Relaxed crystal structures

PbGaIO6 (P312), relaxed in r2SCANh:
{"group": "P312", "cell": {"a": 5.133, "c": 5.437}, "sites": [["Pb", "1a", 0, 0, 0], ["Ga", "1d", "1/3", "2/3", 0.5], ["I", "1f", "2/3", "1/3", 0.5], ["O", "6l", 0.3865, 0.0146, 0.6963]]}

LiPbGaF6 (P312), relaxed in r2SCANh:
{"group": "P312", "cell": {"a": 5.157, "c": 5.253}, "sites": [["Pb", "1a", 0, 0, 0], ["Ga", "1d", "1/3", "2/3", 0.5], ["Li", "1f", "2/3", "1/3", 0.5], ["F", "6l", 0.3635, -0.0179, 0.7043]]}

LiCaAlF6 (P312), relaxed in r2SCANh:
{"group": "P312", "cell": {"a": 4.968, "c": 4.831}, "sites": [["Ca", "1a", 0, 0, 0], ["Al", "1d", "1/3", "2/3", 0.5], ["Li", "1f", "2/3", "1/3", 0.5], ["F", "6l", 0.3472, -0.028, 0.7123]]}

LiMgAlF6 (P312), relaxed in r2SCANh:
{"group": "P312", "cell": {"a": 4.794, "c": 4.375}, "sites": [["Mg", "1a", 0, 0, 0], ["Al", "1d", "1/3", "2/3", 0.5], ["Li", "1f", "2/3", "1/3", 0.5], ["F", "6l", 0.3286, -0.0249, 0.7327]]}

Li2SiF6 (P312), relaxed in r2SCANh:
{"group": "P312", "cell": {"a": 4.78, "c": 4.375}, "sites": [["Li", "1a", 0, 0, 0], ["Si", "1d", "1/3", "2/3", 0.5], ["Li", "1f", "2/3", "1/3", 0.5], ["F", "6l", 0.3352, -0.0416, 0.7198]]}

NaLiSiF6 (P312), relaxed in r2SCANh:
{"group": "P312", "cell": {"a": 4.905, "c": 4.777}, "sites": [["Na", "1a", 0, 0, 0], ["Si", "1d", "1/3", "2/3", 0.5], ["Li", "1f", "2/3", "1/3", 0.5], ["F", "6l", 0.344, -0.0453, 0.702]]}

KLiSiF6 (P312), relaxed in r2SCANh:
{"group": "P312", "cell": {"a": 4.983, "c": 5.626}, "sites": [["K", "1a", 0, 0, 0], ["Si", "1d", "1/3", "2/3", 0.5], ["Li", "1f", "2/3", "1/3", 0.5], ["F", "6l", 0.3499, -0.0475, 0.6726]]}

LiBeAlF6 (P312), relaxed in r2SCANh:
{"group": "P312", "cell": {"a": 4.591, "c": 4.089}, "sites": [["Be", "1a", 0, 0, 0], ["Al", "1d", "1/3", "2/3", 0.5], ["Li", "1f", "2/3", "1/3", 0.5], ["F", "6l", 0.31, -0.02, 0.7503]]}
